Relaxed structures from a DFT study of interstitial N at the 90° Shockley partial in Si (Fd-3m)

They can include metastable forms and reference structures, such as a clean host or a free molecule. Learned potentials proposed many of the starting structures, and made any amorphous part.

The defect in the dipole's cell (NSi576, charge +1), relaxed in r2SCAN:
577
Lattice="18.8433 -18.9121 -0.0004 21.0148 18.9121 -0.0003 0 0 15.3992" pbc="T T T"
Si 16.445 -12.993 0.047
Si 23.079 -12.99 0.045
Si 18.664 -12.204 0.04
Si 25.253 -12.156 0.039
Si 11.93 -9.835 0.032
Si 18.637 -9.843 0
Si 14.169 -9.043 -0.001
Si 9.706 -5.78 0.047
Si 30.685 3.461 0.037
Si 30.706 5.857 0.029
Si 32.945 6.679 0.043
Si 26.253 9.066 0.004
Si 28.489 9.874 0.033
Si 15.177 12.154 0.035
Si 21.757 12.206 0.033
Si 17.361 12.955 0.018
Si 23.969 13 0.045
Si 20.999 -16.151 0.098
Si 16.532 -15.355 0.09
Si 7.473 -6.643 0.051
Si 9.696 -3.365 0.067
Si 31.837 -3.04 0.06
Si 5.066 -2.744 0.105
Si 37.99 -0.408 0.146
Si 35.331 2.738 0.102
Si 8.641 2.896 0.128
Si 4.333 3.569 0.1
Si 17.281 15.294 0.053
Si 23.871 15.359 0.085
Si 19.439 16.144 0.078
Si 2.471 0.403 0.184
Si 35.752 0.388 0.18
Si 31.996 -0.752 0.273
Si 4.731 -0.39 0.257
Si 9.086 0.619 0.532
Si 11.358 0.626 1.423
Si 29.261 -0.499 1.665
Si 15.749 -0.397 1.693
N 32.875 -0.323 1.699
Si 24.705 0.404 1.711
Si 13.152 -3.471 1.824
Si 19.907 -3.546 1.832
Si 26.505 -3.536 1.833
Si 15.454 -2.742 1.821
Si 22.146 -2.738 1.825
Si 22.435 -0.389 1.762
Si 18.014 0.391 1.758
Si 18.285 2.74 1.819
Si 24.973 2.753 1.833
Si 11.772 2.907 1.784
Si 20.521 3.546 1.834
Si 27.266 3.496 1.846
Si 13.988 3.591 1.804
Si 14.05 5.929 1.845
Si 15.278 -9.855 1.928
Si 21.953 -9.837 1.92
Si 28.519 -9.801 1.869
Si 17.515 -9.067 1.918
Si 24.152 -9.024 1.912
Si 30.739 -6.79 1.868
Si 17.557 -6.7 1.877
Si 24.189 -6.673 1.876
Si 13.087 -5.85 1.879
Si 19.793 -5.906 1.87
Si 26.403 -5.89 1.859
Si 28.748 -2.823 1.851
Si 20.63 5.904 1.87
Si 27.332 5.877 1.891
Si 16.257 6.693 1.867
Si 22.861 6.7 1.882
Si 9.682 6.795 1.862
Si 16.282 9.035 1.907
Si 22.897 9.063 1.919
Si 11.902 9.804 1.867
Si 18.479 9.839 1.916
Si 25.127 9.853 1.932
Si 17.681 -16.148 2.014
Si 19.881 -15.35 2.013
Si 13.046 -13.056 1.975
Si 19.781 -12.993 1.969
Si 15.285 -12.236 1.963
Si 21.981 -12.194 1.963
Si 10.812 -9.015 1.958
Si 10.828 -6.612 1.96
Si 32.92 -5.993 1.971
Si 6.316 -5.878 1.981
Si 6.244 -3.508 2.017
Si 35.054 -2.853 1.991
Si 8.466 -2.645 2.028
Si 34.601 -0.544 2.005
Si 5.431 2.769 2.035
Si 31.76 2.761 2.046
Si 34.09 3.457 2.009
Si 7.561 3.659 2.041
Si 7.503 5.991 1.969
Si 29.584 6.656 1.962
Si 29.604 9.056 1.959
Si 18.448 12.191 1.955
Si 25.106 12.223 1.965
Si 20.642 12.993 1.964
Si 20.538 15.347 2.005
Si 22.731 16.15 2.017
Si 32.885 -3.658 2.052
Si 1.4 -0.404 2.104
Si 39.001 0.403 2.088
Si 5.799 0.423 2.205
Si 8.081 -0.309 2.391
Si 31.497 0.449 2.473
Si 12.377 -0.304 3.418
Si 27.986 0.344 3.548
Si 25.716 -0.392 3.647
Si 14.672 0.402 3.593
Si 25.432 -2.74 3.742
Si 12.028 -2.645 3.741
Si 19.093 -0.404 3.688
Si 21.351 0.405 3.694
Si 14.996 2.745 3.721
Si 17.219 3.532 3.747
Si 10.77 3.755 3.735
Si 18.63 -9.851 3.846
Si 25.223 -9.827 3.841
Si 20.847 -9.055 3.838
Si 27.421 -9.053 3.797
Si 14.166 -9.047 3.848
Si 14.2 -6.666 3.808
Si 20.884 -6.696 3.799
Si 27.427 -6.733 3.785
Si 29.648 -6.068 3.789
Si 16.455 -5.903 3.796
Si 23.1 -5.89 3.793
Si 29.667 -3.764 3.785
Si 16.558 -3.54 3.752
Si 23.208 -3.534 3.753
Si 18.821 -2.754 3.752
Si 28.347 2.691 3.797
Si 21.609 2.757 3.755
Si 23.867 3.55 3.763
Si 17.323 5.887 3.787
Si 23.967 5.913 3.803
Si 10.775 6.06 3.775
Si 12.995 6.733 3.774
Si 19.538 6.69 3.799
Si 26.218 6.687 3.82
Si 19.573 9.047 3.837
Si 12.999 9.053 3.795
Si 15.197 9.82 3.836
Si 21.785 9.847 3.848
Si 20.997 -16.153 3.945
Si 16.514 -15.368 3.922
Si 16.433 -13.005 3.89
Si 23.077 -12.993 3.894
Si 18.653 -12.213 3.885
Si 25.25 -12.16 3.887
Si 11.926 -9.842 3.881
Si 7.474 -6.644 3.901
Si 9.706 -5.781 3.897
Si 9.697 -3.366 3.916
Si 35.304 2.734 3.93
Si 4.331 3.567 3.948
Si 30.685 5.865 3.926
Si 32.935 6.67 3.901
Si 26.252 9.067 3.854
Si 28.489 9.872 3.886
Si 15.171 12.153 3.887
Si 21.756 12.206 3.885
Si 17.348 12.971 3.892
Si 23.969 12.999 3.895
Si 17.256 15.316 3.946
Si 23.87 15.358 3.935
Si 19.416 16.153 3.932
Si 31.777 -2.866 3.98
Si 5.065 -2.745 3.954
Si 37.847 -0.413 3.969
Si 2.472 0.402 4.031
Si 35.525 0.362 3.992
Si 8.643 2.896 3.978
Si 30.646 3.475 3.98
Si 4.731 -0.391 4.105
Si 9.089 0.618 4.381
Si 31.172 -0.637 4.544
Si 11.361 0.626 5.273
Si 28.957 -0.652 5.4
Si 15.751 -0.398 5.543
Si 22.405 -0.388 5.626
Si 18.015 0.389 5.608
Si 24.656 0.415 5.593
Si 11.772 2.908 5.635
Si 28.518 -9.801 5.719
Si 30.74 -6.799 5.723
Si 17.561 -6.693 5.726
Si 24.152 -6.709 5.724
Si 13.088 -5.852 5.729
Si 19.795 -5.903 5.72
Si 26.356 -5.947 5.706
Si 26.402 -3.616 5.679
Si 13.153 -3.472 5.673
Si 19.906 -3.544 5.682
Si 28.607 -2.943 5.671
Si 15.455 -2.743 5.671
Si 22.143 -2.738 5.677
Si 18.287 2.737 5.668
Si 24.949 2.76 5.697
Si 20.522 3.544 5.684
Si 27.235 3.51 5.72
Si 13.988 3.59 5.654
Si 14.05 5.928 5.694
Si 20.63 5.902 5.72
Si 16.257 6.692 5.716
Si 22.861 6.699 5.733
Si 9.682 6.795 5.712
Si 11.903 9.798 5.721
Si 13.082 -13.011 5.827
Si 19.77 -13.002 5.815
Si 15.31 -12.209 5.812
Si 21.97 -12.207 5.811
Si 21.936 -9.854 5.769
Si 15.291 -9.838 5.777
Si 17.524 -9.056 5.766
Si 24.133 -9.05 5.761
Si 10.812 -9.017 5.81
Si 10.829 -6.613 5.81
Si 32.914 -5.985 5.809
Si 6.317 -5.878 5.831
Si 27.322 5.887 5.751
Si 7.503 5.99 5.818
Si 29.572 6.672 5.837
Si 16.282 9.035 5.755
Si 22.898 9.062 5.768
Si 29.599 9.066 5.821
Si 18.48 9.836 5.767
Si 25.127 9.853 5.783
Si 18.448 12.188 5.809
Si 25.107 12.223 5.815
Si 20.638 12.999 5.811
Si 17.665 -16.151 5.852
Si 19.868 -15.358 5.856
Si 32.858 -3.649 5.884
Si 6.245 -3.508 5.865
Si 34.987 -2.769 5.867
Si 8.467 -2.645 5.877
Si 1.367 -0.404 5.925
Si 38.949 0.396 5.896
Si 31.934 2.694 5.889
Si 5.432 2.769 5.882
Si 34.164 3.529 5.858
Si 7.562 3.659 5.889
Si 20.534 15.357 5.853
Si 22.728 16.152 5.862
Si 34.576 -0.426 6.012
Si 5.803 0.424 6.051
Si 8.083 -0.309 6.239
Si 32.314 0.36 6.273
Si 12.38 -0.304 7.269
Si 28.002 0.324 7.361
Si 14.677 0.402 7.445
Si 19.085 -0.403 7.547
Si 25.727 -0.401 7.491
Si 27.418 -9.057 7.647
Si 27.422 -6.738 7.633
Si 29.642 -6.063 7.635
Si 16.456 -5.902 7.647
Si 23.096 -5.893 7.645
Si 29.646 -3.759 7.61
Si 16.557 -3.54 7.603
Si 23.197 -3.536 7.611
Si 18.82 -2.754 7.605
Si 25.415 -2.747 7.596
Si 12.03 -2.645 7.591
Si 21.337 0.406 7.559
Si 14.997 2.745 7.572
Si 28.382 2.669 7.617
Si 21.601 2.757 7.612
Si 17.221 3.528 7.597
Si 23.855 3.554 7.625
Si 10.769 3.756 7.585
Si 17.325 5.883 7.635
Si 10.775 6.06 7.625
Si 12.996 6.732 7.625
Si 19.539 6.687 7.65
Si 13.001 9.051 7.646
Si 16.448 -12.99 7.741
Si 23.074 -12.995 7.742
Si 18.664 -12.204 7.736
Si 25.248 -12.163 7.737
Si 11.928 -9.841 7.732
Si 18.634 -9.844 7.697
Si 25.22 -9.83 7.69
Si 20.849 -9.053 7.689
Si 14.168 -9.046 7.698
Si 14.2 -6.665 7.658
Si 20.882 -6.694 7.652
Si 9.708 -5.78 7.747
Si 23.963 5.916 7.658
Si 26.212 6.692 7.677
Si 32.943 6.671 7.749
Si 19.575 9.044 7.685
Si 26.25 9.071 7.707
Si 15.198 9.826 7.681
Si 21.786 9.847 7.696
Si 28.486 9.881 7.742
Si 15.172 12.16 7.724
Si 21.757 12.208 7.729
Si 17.345 12.991 7.731
Si 23.969 13.001 7.742
Si 20.992 -16.153 7.788
Si 16.544 -15.35 7.778
Si 7.473 -6.638 7.754
Si 9.699 -3.365 7.766
Si 31.772 -2.883 7.817
Si 5.066 -2.743 7.8
Si 35.346 2.76 7.791
Si 8.642 2.897 7.827
Si 30.711 3.399 7.784
Si 4.328 3.565 7.794
Si 30.708 5.816 7.756
Si 17.249 15.345 7.779
Si 23.871 15.361 7.78
Si 19.421 16.158 7.784
Si 4.722 -0.39 7.941
Si 37.931 -0.399 7.855
Si 2.457 0.401 7.857
Si 35.673 0.402 7.899
Si 31.32 -0.607 8.241
Si 9.09 0.619 8.229
Si 11.36 0.626 9.122
Si 29.067 -0.616 9.181
Si 15.753 -0.398 9.399
Si 24.674 0.408 9.439
Si 26.433 -3.591 9.523
Si 13.154 -3.471 9.525
Si 19.903 -3.543 9.537
Si 28.647 -2.902 9.507
Si 15.457 -2.742 9.523
Si 22.138 -2.738 9.533
Si 22.417 -0.389 9.48
Si 18.019 0.389 9.47
Si 18.284 2.738 9.523
Si 24.968 2.754 9.538
Si 11.772 2.908 9.484
Si 20.518 3.542 9.54
Si 27.265 3.496 9.548
Si 13.988 3.591 9.505
Si 14.05 5.929 9.546
Si 15.294 -9.835 9.628
Si 21.944 -9.846 9.619
Si 28.517 -9.804 9.569
Si 17.526 -9.054 9.618
Si 24.141 -9.041 9.611
Si 30.74 -6.798 9.566
Si 17.561 -6.691 9.578
Si 24.164 -6.697 9.574
Si 13.089 -5.85 9.579
Si 19.795 -5.902 9.573
Si 26.37 -5.929 9.554
Si 20.629 5.9 9.572
Si 27.333 5.876 9.593
Si 16.259 6.689 9.562
Si 22.858 6.701 9.586
Si 9.681 6.793 9.562
Si 16.286 9.03 9.595
Si 22.897 9.063 9.619
Si 11.902 9.799 9.569
Si 18.48 9.84 9.611
Si 25.125 9.856 9.634
Si 18.45 12.194 9.646
Si 17.691 -16.14 9.708
Si 19.887 -15.348 9.709
Si 13.088 -13.009 9.677
Si 19.782 -12.993 9.666
Si 15.316 -12.206 9.662
Si 21.98 -12.199 9.662
Si 10.814 -9.015 9.658
Si 10.829 -6.612 9.66
Si 32.92 -5.995 9.654
Si 6.315 -5.872 9.68
Si 32.868 -3.663 9.713
Si 6.244 -3.503 9.714
Si 34.995 -2.768 9.711
Si 8.467 -2.644 9.725
Si 31.955 2.667 9.733
Si 5.426 2.769 9.732
Si 34.176 3.53 9.708
Si 7.558 3.658 9.739
Si 7.501 5.989 9.668
Si 29.588 6.649 9.666
Si 29.606 9.052 9.662
Si 25.106 12.226 9.664
Si 20.644 12.996 9.659
Si 20.543 15.352 9.697
Si 22.736 16.152 9.712
Si 1.415 -0.401 9.786
Si 39.028 0.413 9.76
Si 34.625 -0.419 9.854
Si 5.794 0.423 9.893
Si 8.078 -0.308 10.084
Si 32.349 0.326 10.074
Si 12.375 -0.304 11.119
Si 28.072 0.326 11.181
Si 25.778 -0.394 11.33
Si 14.67 0.402 11.295
Si 29.66 -3.753 11.448
Si 25.433 -2.737 11.44
Si 12.028 -2.645 11.44
Si 19.104 -0.403 11.404
Si 21.368 0.403 11.422
Si 14.995 2.745 11.422
Si 17.217 3.533 11.449
Si 10.767 3.755 11.434
Si 18.639 -9.839 11.548
Si 25.223 -9.826 11.541
Si 27.421 -9.053 11.497
Si 14.171 -9.042 11.549
Si 20.855 -9.048 11.54
Si 14.202 -6.662 11.509
Si 20.889 -6.69 11.502
Si 27.428 -6.733 11.481
Si 29.647 -6.058 11.48
Si 16.458 -5.9 11.499
Si 23.104 -5.886 11.495
Si 16.56 -3.538 11.456
Si 23.211 -3.53 11.459
Si 18.825 -2.752 11.46
Si 28.397 2.672 11.462
Si 21.611 2.755 11.461
Si 23.868 3.548 11.469
Si 17.321 5.889 11.487
Si 23.968 5.911 11.505
Si 10.774 6.06 11.475
Si 12.993 6.735 11.476
Si 19.537 6.688 11.497
Si 26.218 6.686 11.519
Si 19.574 9.044 11.53
Si 12.999 9.056 11.497
Si 15.204 9.807 11.524
Si 21.785 9.847 11.546
Si 20.997 -16.15 11.646
Si 16.559 -15.343 11.63
Si 16.456 -12.983 11.592
Si 23.077 -12.991 11.594
Si 18.671 -12.199 11.587
Si 25.251 -12.16 11.588
Si 11.931 -9.837 11.581
Si 7.473 -6.639 11.598
Si 9.706 -5.779 11.596
Si 9.697 -3.364 11.616
Si 35.364 2.766 11.637
Si 30.723 3.407 11.614
Si 4.331 3.569 11.649
Si 30.716 5.822 11.598
Si 32.95 6.678 11.596
Si 26.252 9.067 11.553
Si 28.488 9.878 11.58
Si 15.187 12.134 11.555
Si 21.759 12.206 11.58
Si 17.354 12.981 11.575
Si 23.971 13.001 11.593
Si 17.264 15.333 11.614
Si 23.875 15.36 11.631
Si 19.436 16.152 11.628
Si 31.796 -2.909 11.652
Si 5.069 -2.742 11.652
Si 37.986 -0.4 11.693
Si 2.484 0.407 11.721
Si 35.748 0.412 11.711
Si 8.639 2.897 11.677
Si 4.738 -0.388 11.799
Si 31.362 -0.632 12.047
Si 9.082 0.619 12.079
Si 29.13 -0.603 13.024
Si 11.355 0.625 12.971
Si 15.748 -0.398 13.244
Si 28.662 -2.882 13.341
Si 22.471 -0.388 13.341
Si 18.012 0.391 13.312
Si 24.759 0.401 13.309
Si 11.769 2.907 13.334
Si 28.517 -9.8 13.42
Si 30.738 -6.786 13.419
Si 17.568 -6.687 13.429
Si 24.172 -6.691 13.424
Si 13.088 -5.85 13.429
Si 19.803 -5.897 13.424
Si 26.379 -5.921 13.402
Si 26.448 -3.581 13.369
Si 13.152 -3.471 13.374
Si 19.918 -3.539 13.389
Si 15.454 -2.742 13.372
Si 22.161 -2.733 13.387
Si 18.286 2.74 13.37
Si 24.977 2.754 13.387
Si 20.521 3.546 13.386
Si 27.265 3.497 13.388
Si 13.985 3.59 13.354
Si 14.049 5.928 13.394
Si 20.629 5.904 13.42
Si 27.333 5.878 13.439
Si 16.255 6.694 13.417
Si 22.86 6.7 13.432
Si 9.681 6.796 13.413
Si 11.9 9.807 13.422
Si 13.1 -12.994 13.525
Si 19.78 -12.993 13.52
Si 15.325 -12.197 13.513
Si 21.979 -12.198 13.514
Si 15.299 -9.828 13.478
Si 21.947 -9.843 13.47
Si 10.813 -9.014 13.507
Si 17.531 -9.049 13.468
Si 24.144 -9.036 13.462
Si 10.828 -6.611 13.509
Si 32.94 -6.045 13.488
Si 6.316 -5.877 13.53
Si 32.913 -3.729 13.512
Si 35.022 -2.792 13.549
Si 7.502 5.992 13.52
Si 29.582 6.666 13.499
Si 16.282 9.037 13.454
Si 22.897 9.063 13.468
Si 29.603 9.062 13.503
Si 18.482 9.831 13.458
Si 25.127 9.853 13.482
Si 18.456 12.179 13.489
Si 25.106 12.223 13.515
Si 20.646 12.993 13.509
Si 20.549 15.348 13.546
Si 17.682 -16.144 13.568
Si 19.881 -15.348 13.566
Si 6.244 -3.506 13.566
Si 8.466 -2.644 13.577
Si 1.424 -0.4 13.639
Si 39.038 0.411 13.618
Si 31.972 2.73 13.571
Si 5.431 2.77 13.585
Si 34.2 3.55 13.556
Si 7.561 3.66 13.59
Si 22.74 16.151 13.562
Si 34.74 -0.43 13.656
Si 32.508 0.411 13.74
Si 5.798 0.424 13.754
Si 8.08 -0.309 13.94
Si 12.374 -0.304 14.967
Si 28.247 0.324 15.091
Si 14.67 0.403 15.143
Si 19.094 -0.402 15.241
Si 25.885 -0.4 15.212
Si 21.353 0.406 15.248
Si 27.425 -9.044 15.348
Si 27.434 -6.721 15.333
Si 29.65 -6.03 15.338
Si 16.456 -5.901 15.347
Si 23.114 -5.881 15.346
Si 29.642 -3.713 15.304
Si 16.558 -3.539 15.303
Si 23.234 -3.524 15.314
Si 18.821 -2.752 15.304
Si 25.469 -2.731 15.299
Si 12.027 -2.645 15.29
Si 14.995 2.745 15.27
Si 28.399 2.691 15.304
Si 21.611 2.757 15.306
Si 17.218 3.533 15.297
Si 23.87 3.55 15.314
Si 10.768 3.755 15.285
Si 17.322 5.889 15.337
Si 10.775 6.059 15.325
Si 12.995 6.734 15.324
Si 19.537 6.691 15.349
Si 13 9.054 15.345
Si 25.228 -9.82 15.391
Si 20.855 -9.047 15.391
Si 14.201 -6.663 15.359
Si 20.895 -6.688 15.353
Si 23.968 5.913 15.353
Si 26.219 6.685 15.368
Si 19.573 9.048 15.385
Si 15.199 9.821 15.388
Si 21.786 9.846 15.397
